Relaxed point defects in Hg4SeS3 (Pmn21)

Each is one defect in a periodic cell, named by the atoms that it adds and removes. Nearby atoms may have rearranged, and its site needn't be the most stable one. Unless it was free, the lattice is the bulk crystal's, which may come from another functional.

Hg in place of one S atom (Hg25S17Se6, charge -2), relaxed in r2SCAN:
48
Lattice="0 7.3398 -6.9211 8.4716 0 -6.9211 -8.4716 -7.3398 -6.9211" pbc="T T T"
Hg 2.384 2.581 -17.528
Hg -0.019 -1.322 -17.449
Se 0.031 1.314 -16.798
S -2.139 -2.375 -16.527
Hg 1.647 -2.887 -14.347
Hg 0.095 1.38 -14.187
Hg 6.28 4.747 -14.127
Hg -1.089 -2.866 -14.016
Hg 4.006 1.305 -14.047
Hg -4.016 1.204 -13.819
Hg -0.066 -6.349 -13.682
Se -3.754 -1.37 -13.226
Se 3.684 -1.181 -13.06
S 2.156 2.72 -13.054
S -2.173 -5.065 -13.039
S -2.015 2.553 -13.034
Hg 0.431 -0.688 -12.581
Hg -3.967 -1.155 -10.599
Hg 6.352 2.615 -10.557
Hg -6.284 -4.851 -10.522
Hg -2.352 -4.888 -10.506
Hg -0.292 -2.199 -10.54
Hg 1.99 2.505 -10.535
Hg 3.968 -1.094 -10.365
Hg -1.908 2.509 -10.426
Hg 4.213 6.137 -10.418
S -6.259 -2.361 -9.868
S 4.221 1.347 -9.709
Se 0.054 1.004 -9.624
S -4.11 1.226 -9.647
S 2.098 4.915 -9.575
S -4.337 -6.149 -9.514
S 2.246 -2.582 -9.355
S -2.467 -2.662 -9.231
Hg 4.159 1.341 -7.192
Hg -0.026 1.434 -7.052
Hg 2.347 5.029 -6.947
Hg 1.911 -2.167 -6.808
Hg -2.461 -2.321 -6.6
S -6.266 -5.127 -6.19
Se 4.288 -1.134 -6.158
S -2.222 2.41 -6.182
S 2.125 2.493 -6.165
S 0.031 5.876 -6.235
S -0.204 -1.073 -6.061
Hg 0.023 -1.169 -3.486
S -2.2 -2.378 -2.811
Se -0.022 1.329 -2.578

Hg in place of one S atom (Hg25S17Se6, charge -1, atomic moments summing to 0.6 μB), relaxed in r2SCAN:
48
Lattice="0 7.3398 -6.9211 8.4716 0 -6.9211 -8.4716 -7.3398 -6.9211" pbc="T T T"
Hg -0.006 -1.413 -17.482
Hg 2.188 2.442 -17.434
S -2.156 -2.416 -16.571
Se -0.001 1.166 -16.566
Hg 1.56 -2.893 -14.273
Hg -1.183 -2.792 -14.087
Hg 6.358 4.79 -14.052
Hg 4.148 1.137 -13.977
Hg -0.026 1.701 -13.97
Hg -4.201 1.108 -13.899
Hg -0.053 -6.336 -13.774
Se -3.78 -1.408 -13.275
Se 3.77 -1.322 -13.106
S 2.204 2.616 -13.065
S -2.124 -5.044 -13.05
S -2.222 2.563 -13.044
Hg 0.366 -0.693 -12.684
Hg -4.125 -1.147 -10.665
Hg -6.288 -4.872 -10.547
Hg -2.174 -4.9 -10.498
Hg 4.152 -1.136 -10.46
Hg -2.14 2.507 -10.463
Hg 2.126 2.523 -10.507
Hg 6.288 2.537 -10.525
Hg 4.222 6.19 -10.377
Hg -0.041 -1.394 -10.054
S -6.251 -2.41 -9.797
S -4.264 -6.077 -9.572
S -4.206 1.207 -9.633
S 4.207 1.28 -9.647
S 2.101 4.943 -9.615
S -2.24 -2.515 -9.507
S 2.186 -2.527 -9.508
Se -0.008 1.286 -9.511
Hg 4.223 1.293 -7.087
Hg 2.325 4.943 -7.014
Hg -2.381 -2.336 -6.925
Hg 2.016 -2.285 -6.927
Hg -0.032 1.308 -6.848
S -6.329 -5.114 -6.156
S -2.233 2.4 -6.168
S 2.139 2.466 -6.178
S 0.061 5.894 -6.232
S -0.153 -1.2 -6.147
Se 4.289 -1.189 -6.139
Hg -0.008 -1.221 -3.547
S -2.185 -2.378 -2.761
Se -0.023 1.281 -2.655

Hg in place of one Se atom (Hg25S18Se5, charge +2), relaxed in r2SCAN:
48
Lattice="0 7.3398 -6.9211 8.4716 0 -6.9211 -8.4716 -7.3398 -6.9211" pbc="T T T"
Hg 2.542 2.704 -17.617
Hg 0.013 -1.76 -17.532
S -2.171 -2.401 -16.54
Hg -0.004 1.197 -16.536
Hg -2.115 -2.474 -13.986
Hg 2.118 -2.466 -13.982
Hg -4.208 1.255 -13.969
Hg 6.398 4.806 -14.007
Hg 0.009 -6.225 -13.86
Hg 4.258 1.259 -13.884
Hg -0.005 1.169 -13.361
S -2.092 -4.912 -13.133
S -0.002 -1.312 -13.1
Se -4.26 -1.236 -13.087
S 2.126 2.452 -13.083
S -2.13 2.444 -13.044
Hg -2.504 -4.618 -10.709
Hg -6.34 -4.855 -10.49
Hg 0.029 -1.262 -10.52
Hg 2.166 2.531 -10.488
Hg 6.286 2.491 -10.51
Hg 4.201 6.205 -10.476
Hg -4.148 -1.154 -10.449
Hg -2.186 2.509 -10.436
Hg 4.248 -1.116 -10.349
S -4.227 -6.06 -9.61
S -6.285 -2.406 -9.617
S -2.085 -2.433 -9.584
S 2.118 -2.431 -9.607
S -4.261 1.232 -9.555
Se -0.012 1.228 -9.606
S 4.221 1.297 -9.602
S -2.135 4.927 -9.629
S 2.139 4.94 -9.624
Hg 2.063 4.797 -7.092
Hg -2.047 -2.47 -7.006
Hg 2.054 -2.459 -7.033
Hg 4.187 1.278 -7.037
Hg 0.001 1.167 -6.919
S -6.363 -4.908 -6.207
Se 4.255 -1.231 -6.187
S 0.003 6.041 -6.151
S 0.005 -1.258 -6.13
Se -4.221 -1.246 -6.11
S -2.097 2.427 -6.142
S 2.099 2.437 -6.124
Hg 0.01 -1.28 -3.567
Se -0.021 1.24 -2.668

Hg in place of one Se atom (Hg25S18Se5, charge -2), loosely relaxed in r2SCAN:
48
Lattice="0 7.3398 -6.9211 8.4716 0 -6.9211 -8.4716 -7.3398 -6.9211" pbc="T T T"
Hg 0.169 -1.137 -17.792
S -2.008 -2.55 -16.524
Hg -0.382 0.911 -16.193
Hg 1.927 -2.667 -14.115
Hg -4.104 1.264 -14.127
Hg 0.112 -6.251 -13.994
Hg -1.91 -2.54 -14.008
Hg 4.161 1.281 -14.003
Hg 6.346 4.726 -14.018
Hg 0.045 0.998 -13.564
S -2.049 -5.043 -13.185
Se -4.101 -1.236 -13.031
S -2.167 2.457 -12.891
S 2.138 2.403 -12.841
S 0.075 -1.561 -12.739
Hg -1.552 -4.231 -10.814
Hg 1.241 -4.467 -10.683
Hg -5.972 -4.982 -10.45
Hg 4.254 -1.083 -10.523
Hg 6.334 2.463 -10.547
Hg -2.945 2.63 -10.515
Hg -4.313 -1.015 -10.329
Hg 2.21 2.592 -10.283
Hg 4.529 6.211 -10.344
Hg 0.153 -0.937 -10.124
S -3.774 -6.001 -9.736
S -6.314 -2.564 -9.703
S -4.861 1.345 -9.58
S 4.253 1.273 -9.563
Se -0.237 1.578 -9.636
S 2.261 5.045 -9.623
S 2.185 -2.272 -9.474
S -2.156 -2.139 -9.517
Hg 2.299 4.771 -7.05
Hg 2.018 -2.662 -6.958
Hg -2.161 -2.576 -6.962
Hg 0.055 1.107 -7.041
Hg 4.24 1.127 -6.981
S 0.054 5.903 -6.501
S -6.273 -5.049 -6.215
Se -4.369 -1.27 -6.214
S -2.148 2.318 -6.193
S 2.157 2.361 -6.152
Se 4.241 -1.356 -6.087
S -0.027 -1.293 -6.148
Hg 0.051 -1.342 -3.556
Se 0.121 1.232 -2.842
S -2.172 -2.391 -2.743

Hg in place of one Se atom (Hg25S18Se5, charge -4), loosely relaxed in r2SCAN:
48
Lattice="0 7.3398 -6.9211 8.4716 0 -6.9211 -8.4716 -7.3398 -6.9211" pbc="T T T"
Hg -0.984 0.549 -17.1
Hg 0.721 -1.439 -16.999
Hg 1.448 2.253 -16.954
Hg 0.254 1.284 -14.506
Hg -1.953 -2.525 -14.077
Hg 4.253 1.335 -14.036
Hg -4.381 1.422 -13.977
Hg 6.473 4.899 -14.017
Hg 1.982 -2.651 -13.785
Hg -0.051 -6.187 -13.567
S -2.046 2.372 -13.25
Se -4.14 -1.191 -13.118
S 0.021 -1.167 -13.14
S -2.153 -4.816 -13.039
S 2.207 2.544 -13.044
Hg -2.331 2.419 -10.747
Hg 0.195 -1.171 -10.62
Hg 6.156 2.345 -10.596
Hg -4.292 -1.058 -10.463
Hg 2.165 2.598 -10.53
Hg 4.25 -1.233 -10.379
Hg 4.619 6.347 -10.25
Hg -1.938 -4.338 -10.148
Se -0.04 1.344 -9.69
S 6.361 4.683 -9.685
S -2.106 4.842 -9.673
S 2.262 5.013 -9.694
S -4.435 -6.03 -9.626
S 2.147 -2.376 -9.557
S 4.121 1.212 -9.585
S -4.319 1.333 -9.647
S -2.051 -1.965 -9.481
S -5.833 -2.884 -9.422
Hg 2.132 4.995 -7.143
Hg 2.136 -2.388 -7.019
Hg -0.001 1.107 -7.049
Hg 4.312 1.328 -7.005
Hg -2.133 -2.507 -6.902
S 2.078 2.468 -6.293
S -2.07 2.425 -6.212
Se -4.288 -1.167 -6.126
S 0.011 -1.242 -6.076
Se 4.322 -1.188 -6.097
S 0.057 5.983 -6.129
S -6.399 -4.962 -5.85
Hg 1.939 2.203 -3.796
Hg 0.056 -1.282 -3.462
Se -0.16 1.207 -2.553

One S vacancy (Hg24S17Se6, charge +2), relaxed in r2SCAN+rVV10:
47
Lattice="0 7.2967 -6.8842 8.417 0 -6.8842 -8.417 -7.2967 -6.8842" pbc="T T T"
Hg 0.039 -1.288 -17.348
Hg 2.181 2.481 -16.678
S -2.109 -2.39 -16.529
Se -0.055 1.194 -16.404
Hg -3.694 0.961 -14.094
Hg -2.148 -2.472 -14.038
Hg 2.025 -1.843 -14.011
Hg -0.553 -6.488 -13.923
Hg 6.36 4.68 -13.906
Hg 4.3 1.151 -13.763
Hg -0.025 1.177 -13.666
S -2.162 -4.838 -13.065
S 2.139 2.406 -13.104
Se -4.303 -1.279 -13
S -0.123 -1.292 -12.964
S -2.104 2.463 -12.934
Hg 2.189 2.508 -10.583
Hg -2.084 -4.756 -10.547
Hg 4.232 6.141 -10.478
Hg 0.008 -1.199 -10.399
Hg -4.186 -1.104 -10.363
Hg -2.084 2.548 -10.363
Hg 6.269 2.482 -10.44
Hg -6.208 -4.794 -10.341
Hg 4.236 -1.074 -10.21
S 2.142 4.898 -9.665
S -4.136 -6.039 -9.624
S -6.274 -2.381 -9.558
S -2.116 -2.396 -9.636
S 2.106 -2.354 -9.56
S -4.117 1.255 -9.49
Se 0.058 1.278 -9.533
S 4.192 1.334 -9.524
S -2.101 4.932 -9.547
Hg -2.022 -2.53 -7.155
Hg 2.024 4.699 -7.196
Hg 2.036 -2.413 -6.965
Hg 4.047 1.334 -6.969
Hg 0.03 1.087 -6.889
Se 4.249 -1.207 -6.215
S -0.053 -1.305 -6.102
S -2.055 2.36 -6.092
S 0.025 5.929 -6.115
Se -4.142 -1.346 -6.007
S 2.021 2.455 -6.009
Hg 0.014 -1.25 -3.557
Se 0.018 1.248 -2.656

One S vacancy (Hg24S17Se6, charge -2), loosely relaxed in r2SCAN+rVV10:
47
Lattice="0 7.2967 -6.8842 8.417 0 -6.8842 -8.417 -7.2967 -6.8842" pbc="T T T"
Hg 0.046 -1.159 -17.357
Hg 2.06 2.413 -17.256
S -2.102 -2.359 -16.501
Se -0.007 1.161 -16.061
Hg -1.296 -2.539 -13.901
Hg 1.383 -2.461 -13.895
Hg 4.112 1.155 -13.883
Hg 6.317 4.777 -13.885
Hg -0.016 -6.236 -13.749
Hg -4.199 1.283 -13.688
Se -3.802 -1.315 -13.185
Hg 0 0.518 -13.226
S 2.023 2.422 -13.08
S -2.019 2.44 -13.047
S -2.073 -4.962 -12.909
Hg 0.05 -0.922 -10.932
Hg 2.157 2.586 -10.556
Hg -4.073 -1.213 -10.506
Hg -2.149 2.54 -10.503
Hg -6.199 -4.703 -10.423
Hg 4.101 -1.158 -10.408
Hg 6.223 2.554 -10.449
Hg 4.273 6.256 -10.362
Hg -2.044 -4.812 -10.33
S 1.911 -2.366 -9.702
S -6.216 -2.315 -9.612
S -1.914 -2.328 -9.643
S -4.199 1.245 -9.595
S 4.164 1.276 -9.563
S 2.144 4.97 -9.57
S -4.195 -5.962 -9.464
Se 0.011 1.433 -9.418
Hg 1.865 -2.504 -7.156
Hg -2.269 -2.483 -7.108
Hg 4.261 1.243 -6.972
Hg 2.308 4.843 -6.992
Hg 0.01 1.155 -6.799
Se -4.551 -1.38 -6.201
Se 4.098 -1.292 -6.158
S 0.075 5.904 -6.159
S -6.347 -4.944 -6.067
S -0.143 -1.285 -6.094
S -2.183 2.356 -6.128
S 2.139 2.425 -6.097
Hg -0.004 -1.232 -3.517
S -2.19 -2.336 -2.69
Se 0.002 1.298 -2.667

One S vacancy (Hg24S17Se6, charge -1, atomic moments summing to 0.7 μB), relaxed in r2SCAN+rVV10:
47
Lattice="0 7.2967 -6.8842 8.417 0 -6.8842 -8.417 -7.2967 -6.8842" pbc="T T T"
Hg 0.034 -1.163 -17.39
Hg 2.073 2.428 -17.281
S -2.059 -2.376 -16.413
Se -0.007 1.17 -16.12
Hg 4.138 1.175 -13.868
Hg 6.298 4.78 -13.881
Hg -0.016 -6.229 -13.774
Hg -1.405 -2.382 -13.789
Hg 1.434 -2.336 -13.803
Hg -4.249 1.348 -13.728
Hg -0.001 0.434 -13.348
Se -3.913 -1.245 -13.118
S 1.987 2.346 -13.08
S -1.998 2.35 -13.051
S -2.036 -4.85 -12.95
Hg 0.029 -0.998 -10.889
Hg 2.184 2.572 -10.561
Hg -2.179 2.546 -10.514
Hg 6.248 2.557 -10.455
Hg -2.06 -4.822 -10.362
Hg -6.219 -4.715 -10.413
Hg -4.142 -1.204 -10.426
Hg 4.14 -1.142 -10.398
Hg 4.307 6.218 -10.332
S 1.953 -2.369 -9.69
S -1.958 -2.344 -9.651
S -4.214 1.257 -9.581
S 4.188 1.28 -9.557
S 2.155 4.938 -9.58
S -4.196 -5.976 -9.488
S -6.286 -2.34 -9.531
Se 0.005 1.354 -9.518
Hg -2.194 -2.547 -7.096
Hg 1.894 -2.541 -7.134
Hg 4.284 1.285 -6.969
Hg 2.27 4.807 -7.014
Hg 0.023 1.124 -6.869
Se -4.464 -1.378 -6.192
S 0.061 5.934 -6.169
S -6.396 -4.827 -6.099
S -0.111 -1.301 -6.106
Se 4.112 -1.26 -6.14
S -2.142 2.358 -6.138
S 2.126 2.415 -6.097
Hg 0.01 -1.248 -3.529
S -2.166 -2.363 -2.689
Se 0.002 1.268 -2.681

One Se vacancy (Hg24S18Se5, charge +2), relaxed in r2SCAN+rVV10:
47
Lattice="0 7.2967 -6.8842 8.417 0 -6.8842 -8.417 -7.2967 -6.8842" pbc="T T T"
Hg 0.053 -1.869 -17.43
S -2.167 -2.348 -16.483
Hg -2.108 -2.497 -13.96
Hg 2.092 -2.465 -13.964
Hg 6.368 4.722 -13.978
Hg -4.191 1.219 -13.883
Hg 4.233 1.212 -13.773
Hg 0.012 -6.242 -13.72
Hg -0.029 1.111 -13.241
S -2.089 -4.903 -13.065
S -0.012 -1.353 -13.033
Se -4.248 -1.272 -13.04
S -2.127 2.406 -12.962
S 2.092 2.406 -13.038
Hg -2.565 -4.47 -10.694
Hg 2.603 -4.501 -10.688
Hg 0.024 -1.299 -10.465
Hg 6.227 2.509 -10.456
Hg 2.145 2.576 -10.472
Hg 4.174 6.216 -10.502
Hg -6.277 -4.869 -10.385
Hg -4.086 -1.026 -10.442
Hg -2.15 2.506 -10.355
Hg 4.218 -1.037 -10.275
S -4.156 -6.023 -9.55
S -6.174 -2.387 -9.597
Se 0.012 1.218 -9.568
S -2.125 4.925 -9.604
S 2.142 4.945 -9.578
S -2.097 -2.372 -9.495
S 2.117 -2.38 -9.527
S -4.249 1.286 -9.475
S 4.175 1.347 -9.535
Hg 2.02 4.71 -7.073
Hg 2.008 -2.475 -6.969
Hg 4.136 1.271 -6.982
Hg -2.041 -2.485 -6.931
Hg -0.001 1.118 -6.911
S -6.324 -4.885 -6.18
Se 4.228 -1.254 -6.213
Se -4.217 -1.275 -6.052
S -0.007 -1.267 -6.067
S -2.078 2.39 -6.107
S 2.062 2.394 -6.06
S -0.011 5.958 -6.111
Hg 0.021 -1.216 -3.51
Se -0.046 1.271 -2.599

One Se vacancy (Hg24S18Se5, charge -2), loosely relaxed in r2SCAN+rVV10:
47
Lattice="0 7.2967 -6.8842 8.417 0 -6.8842 -8.417 -7.2967 -6.8842" pbc="T T T"
Hg 0.763 -0.09 -17.392
Hg 2.01 2.324 -17.388
S -1.936 -2.307 -16.438
Hg -0.513 0.873 -14.509
Hg 2.032 -2.437 -13.956
Hg -0.146 -6.185 -13.868
Hg -2.069 -2.73 -13.943
Hg -4.262 1.316 -13.902
Hg 4.086 1.34 -13.877
Hg 6.342 4.837 -13.798
S -0.057 -1.206 -13.088
S 1.84 2.251 -13.128
Se -4.152 -1.229 -13.004
S -2.152 2.43 -12.936
S -2.046 -4.93 -12.659
Hg 2.157 2.434 -10.61
Hg -0.034 -1.23 -10.512
Hg -6.236 -4.711 -10.428
Hg -2.19 2.561 -10.429
Hg 6.172 2.651 -10.43
Hg -4.1 -1.253 -10.297
Hg 4.192 -1.154 -10.303
Hg 4.299 6.103 -10.209
Hg -1.575 -5.261 -9.789
S 2.074 -2.563 -9.655
S -4.204 -6.01 -9.601
S -2.02 -2.607 -9.624
S -6.344 -2.299 -9.606
S 2.12 4.82 -9.565
S -4.154 1.209 -9.548
Se -0.006 1.222 -9.542
S 4.185 1.265 -9.472
S -2.095 4.934 -9.501
Hg 2.012 -2.65 -7.067
Hg -2.094 -2.521 -7.068
Hg 2.004 4.923 -6.97
Hg 0.009 1.138 -6.867
Hg 4.289 1.298 -6.818
S -6.412 -4.832 -6.262
S -0.003 -1.302 -6.13
Se 4.102 -1.275 -6.076
Se -4.214 -1.199 -6.092
S -2.14 2.383 -6.112
S 2.087 2.457 -6.122
S -0.044 6.046 -5.989
Hg 0.056 -1.262 -3.554
Se -0.045 1.27 -2.747

One Hg vacancy (Hg23S18Se6, charge -2), relaxed in r2SCAN+rVV10:
47
Lattice="0 7.2967 -6.8842 8.417 0 -6.8842 -8.417 -7.2967 -6.8842" pbc="T T T"
Hg 0.011 -1.269 -17.475
Hg 2.146 2.484 -17.52
S -2.092 -2.412 -16.452
Se -0.016 1.247 -16.466
Hg -2.083 -2.676 -13.877
Hg 2.024 -2.658 -13.909
Hg 4.177 1.265 -13.882
Hg -0.023 1.071 -13.846
Hg -4.347 1.359 -13.849
Hg 6.489 4.851 -13.82
S -1.872 -5.038 -13.088
Se -4.185 -1.228 -13.056
S -0.012 -1.314 -13.001
S -2.108 2.377 -13.014
S 2.053 2.402 -12.997
Hg -2.189 -4.802 -10.621
Hg -6.43 -4.88 -10.453
Hg -2.152 2.535 -10.461
Hg 0.023 -1.289 -10.448
Hg -4.204 -1.144 -10.395
Hg 6.488 2.418 -10.421
Hg 2.206 2.55 -10.442
Hg 4.241 -1.106 -10.305
Hg 4.239 6.176 -10.308
S -4.224 -5.982 -9.562
S -6.306 -2.406 -9.584
S -2.114 -2.421 -9.558
S 2.132 -2.439 -9.566
Se 0.008 1.233 -9.574
S -4.226 1.289 -9.564
S 4.244 1.311 -9.55
S -2.092 4.904 -9.539
S 2.103 4.916 -9.535
Hg -2.08 -2.509 -7
Hg 2.054 -2.484 -7.009
Hg -0.009 1.113 -6.904
Hg 4.332 1.353 -6.935
Hg 1.921 4.852 -6.926
S -6.548 -5.019 -6.219
S -0.005 6.26 -6.203
Se -4.258 -1.25 -6.106
Se 4.21 -1.23 -6.116
S -2.104 2.395 -6.107
S 2.1 2.394 -6.135
S -0.018 -1.291 -6.042
Hg 0.021 -1.029 -3.453
Se 0.022 1.278 -2.257

One interstitial S atom (Hg24S19Se6, charge -2), relaxed in r2SCAN+rVV10:
49
Lattice="0 7.2967 -6.8842 8.417 0 -6.8842 -8.417 -7.2967 -6.8842" pbc="T T T"
Hg 0.076 -1.233 -17.405
S -2.089 -2.391 -16.576
Se 0.048 1.246 -16.513
Hg 1.9 -2.382 -14.162
Hg 3.884 1.77 -14.25
Hg -2.382 -2.383 -14.063
Hg -0.078 -6.038 -13.805
Hg 0.303 1.066 -13.845
Hg 6.122 5.014 -13.844
Hg -4.204 1.188 -13.601
S -0.234 -1.299 -13.29
S -2.14 -4.774 -12.962
S -1.987 2.296 -12.973
S 1.972 2.546 -12.777
Se -4.335 -1.29 -12.734
S 2.396 -1.046 -11.567
Hg 2.061 -4.491 -10.6
Hg 5.952 2.579 -10.625
Hg 0.342 -1.767 -10.508
Hg -2.23 -4.873 -10.409
Hg -6.328 -4.834 -10.381
Hg 4.451 -1.472 -10.417
Hg 2.191 1.677 -10.426
Hg -2.016 2.546 -10.367
Hg 4.172 6.234 -10.279
Hg -3.768 -1.151 -9.908
S -4.21 1.324 -9.895
S -6.212 -2.379 -9.814
S 2.27 4.608 -9.568
S -1.887 4.948 -9.563
S -1.704 -2.554 -9.468
Se -0.137 0.969 -9.481
S -4.263 -5.997 -9.37
S 4.371 1.144 -9.366
S 2.983 -3.129 -8.721
Hg 1.433 -2.178 -7.216
Se -4.111 -1.013 -7.125
Hg 2.006 4.858 -7.082
Hg -0.123 1.327 -6.903
Hg 4.162 1.299 -6.823
Hg -2.256 -2.666 -6.685
S -6.359 -4.755 -6.204
S -2.273 2.533 -6.231
S -0.076 6.094 -6.215
S 2.004 2.446 -6.065
Se 3.972 -1.191 -6.017
S -0.217 -1.113 -5.891
Hg 0.468 -1.166 -3.339
Se -0.145 1.296 -2.716

One interstitial S atom (Hg24S19Se6, charge -1, atomic moments summing to 0.7 μB), relaxed in r2SCAN+rVV10:
49
Lattice="0 7.2967 -6.8842 8.417 0 -6.8842 -8.417 -7.2967 -6.8842" pbc="T T T"
Hg 0.045 -1.073 -17.379
S -2.003 -2.405 -16.519
Se 0.071 1.373 -16.483
Hg 1.604 -2.624 -14.381
Hg 3.884 1.855 -14.203
Hg -2.292 -2.457 -14
Hg -0.124 -6.07 -13.76
Hg 0.171 1.087 -13.838
Hg -4.261 1.236 -13.721
Hg 6.208 4.94 -13.735
S -0.167 -1.307 -13.166
S -2.076 2.341 -12.993
S -2.13 -4.783 -12.875
Se -4.335 -1.265 -12.894
S 1.916 2.569 -12.81
S 2.934 -1.144 -11.744
Hg 2.044 -4.205 -10.595
Hg 6.225 2.534 -10.585
Hg -6.35 -4.917 -10.54
Hg 0.41 -1.719 -10.545
Hg 2.263 1.891 -10.426
Hg -2.127 2.373 -10.404
Hg -2.241 -4.776 -10.278
Hg -3.946 -1.145 -10.162
Hg 4.277 6.188 -10.233
Hg 4.737 -1.154 -10.047
S -6.268 -2.432 -9.898
S -4.351 1.294 -9.816
Se -0.046 0.903 -9.621
S 2.319 4.625 -9.578
S -1.926 -2.398 -9.451
S -4.3 -6 -9.441
S -1.774 4.74 -9.446
S 4.387 1.307 -9.301
S 3.079 -2.937 -8.727
Hg 1.427 -2.166 -7.195
Hg 1.98 4.798 -7.1
Hg -0.162 1.186 -7.023
Hg -2.402 -2.629 -6.861
Se -4.437 -0.986 -6.853
Hg 4.212 1.24 -6.712
S -6.394 -4.772 -6.163
S -2.247 2.434 -6.208
S 1.965 2.373 -6.187
S -0.027 6.08 -6.173
Se 4.023 -1.244 -5.969
S -0.325 -1.179 -5.922
Hg 0.387 -1.328 -3.405
Se -0.079 1.191 -2.672

One interstitial Se atom (Hg24S18Se7, charge -2), relaxed in r2SCAN+rVV10:
49
Lattice="0 7.2967 -6.8842 8.417 0 -6.8842 -8.417 -7.2967 -6.8842" pbc="T T T"
Hg 0.061 -1.153 -17.388
S -2.055 -2.393 -16.562
Se 0.084 1.309 -16.511
Hg 1.813 -2.468 -14.294
Hg 3.862 1.786 -14.266
Hg -2.372 -2.386 -14.047
Hg -0.103 -6.045 -13.805
Hg 0.268 1.073 -13.838
Hg 6.143 4.991 -13.77
Hg -4.224 1.187 -13.601
S -0.216 -1.3 -13.294
S -2.014 2.306 -12.972
S -2.142 -4.774 -12.942
Se -4.349 -1.3 -12.758
S 1.946 2.557 -12.782
Se 2.477 -1.086 -11.643
Hg 2.099 -4.381 -10.621
Hg 6.024 2.565 -10.607
Hg -6.335 -4.868 -10.425
Hg -2.218 -4.854 -10.378
Hg 0.339 -1.753 -10.446
Hg 2.205 1.735 -10.414
Hg -2.053 2.532 -10.359
Hg 4.572 -1.39 -10.317
Hg 4.225 6.248 -10.25
Hg -3.797 -1.139 -9.963
S -6.235 -2.396 -9.893
S -4.248 1.335 -9.926
S 2.314 4.62 -9.555
S -1.751 -2.524 -9.454
Se -0.127 0.983 -9.504
S -1.813 4.904 -9.487
S -4.266 -5.978 -9.371
S 4.374 1.197 -9.334
S 3.045 -3.095 -8.694
Hg 1.438 -2.2 -7.208
Se -4.17 -1.008 -7.196
Hg 1.978 4.815 -7.073
Hg -0.169 1.275 -6.92
Hg 4.177 1.269 -6.78
Hg -2.339 -2.667 -6.697
S -6.379 -4.76 -6.216
S -2.293 2.502 -6.217
S -0.065 6.095 -6.201
S 1.978 2.402 -6.099
Se 3.982 -1.212 -5.983
S -0.239 -1.15 -5.9
Hg 0.474 -1.219 -3.37
Se -0.129 1.259 -2.713

One interstitial Se atom (Hg24S18Se7, charge -1, atomic moments summing to 0.7 μB), loosely relaxed in r2SCAN+rVV10:
49
Lattice="0 7.2967 -6.8842 8.417 0 -6.8842 -8.417 -7.2967 -6.8842" pbc="T T T"
Hg 0.051 -1.108 -17.38
S -2.019 -2.41 -16.542
Se 0.065 1.352 -16.5
Hg 1.613 -2.62 -14.365
Hg 3.88 1.862 -14.233
Hg -2.35 -2.453 -14.034
Hg -0.129 -6.065 -13.759
Hg 0.185 1.102 -13.849
Hg -4.254 1.218 -13.705
Hg 6.209 4.94 -13.719
S -0.219 -1.299 -13.228
S -2.065 2.336 -13.001
S -2.135 -4.774 -12.887
Se -4.345 -1.269 -12.85
S 1.922 2.579 -12.811
Se 2.791 -1.085 -11.731
Hg 2.046 -4.261 -10.587
Hg 0.349 -1.705 -10.568
Hg 6.192 2.521 -10.585
Hg -6.352 -4.91 -10.521
Hg 2.282 1.869 -10.434
Hg -2.096 2.39 -10.408
Hg -2.248 -4.793 -10.299
Hg 4.259 6.198 -10.242
Hg 4.727 -1.203 -10.059
Hg -3.907 -1.149 -10.101
S -6.255 -2.431 -9.889
S -4.319 1.301 -9.85
Se -0.041 0.927 -9.598
S 2.328 4.615 -9.572
S -1.862 -2.427 -9.455
S -4.298 -6 -9.427
S -1.76 4.749 -9.433
S 4.395 1.285 -9.284
S 3.049 -2.967 -8.726
Hg 1.433 -2.164 -7.174
Hg 1.99 4.812 -7.099
Se -4.348 -0.994 -6.991
Hg -0.16 1.208 -7.006
Hg -2.348 -2.619 -6.806
Hg 4.197 1.255 -6.704
S -6.395 -4.779 -6.164
S -2.258 2.437 -6.206
S 1.964 2.389 -6.168
S -0.029 6.084 -6.175
Se 4.02 -1.237 -5.979
S -0.299 -1.155 -5.895
Hg 0.406 -1.309 -3.37
Se -0.086 1.203 -2.669

One interstitial Hg atom (Hg25S18Se6, charge +2), loosely relaxed in r2SCAN+rVV10:
49
Lattice="0 7.2967 -6.8842 8.417 0 -6.8842 -8.417 -7.2967 -6.8842" pbc="T T T"
Hg 0.086 -1.44 -17.233
Hg 2.477 2.52 -17.143
Se 0.072 1.233 -16.839
S -2.133 -2.414 -16.563
Hg -0.975 1.777 -14.693
Hg -2.387 -2.535 -14.108
Hg 1.935 -2.809 -14.034
Hg 6.333 4.786 -13.969
Hg -4.384 1.238 -13.87
Hg 4.537 1.253 -13.861
Hg 0.059 -6.299 -13.735
S -2.034 -4.868 -13.168
S -0.074 -1.466 -12.997
Se 3.947 -1.203 -13.025
Hg 1.136 0.559 -12.979
Se -4.267 -1.227 -12.932
S -2.294 2.491 -12.861
S 2.425 2.54 -12.9
Hg -2.307 -4.658 -10.738
Hg -6.19 -4.891 -10.539
Hg 6.414 2.451 -10.482
Hg -0.049 -1.562 -10.417
Hg 4.272 -1.146 -10.404
Hg 4.206 6.236 -10.39
Hg -4.102 -1.136 -10.293
Hg 2.468 2.651 -10.257
Hg -1.748 2.427 -10.234
S -6.2 -2.478 -9.593
Se 0.315 1.05 -9.639
S -2.099 4.847 -9.615
S -4.115 -6.002 -9.512
S 2.169 -2.408 -9.546
S -3.963 1.248 -9.522
S 4.386 1.215 -9.536
S 2.151 4.976 -9.472
S -2.134 -2.496 -9.415
Hg 1.897 -2.362 -7.057
Hg 0.139 1.077 -6.995
Hg 4.291 1.136 -6.985
Hg 1.987 4.756 -6.925
Hg -2.241 -2.339 -6.817
S 2.198 2.352 -6.162
Se 4.168 -1.337 -6.122
S -1.861 2.421 -6.124
S -0.088 -1.279 -6.036
S -0.056 5.94 -6.047
S -6.367 -4.955 -5.937
Hg 0.035 -1.235 -3.475
Se 0.102 1.245 -2.599
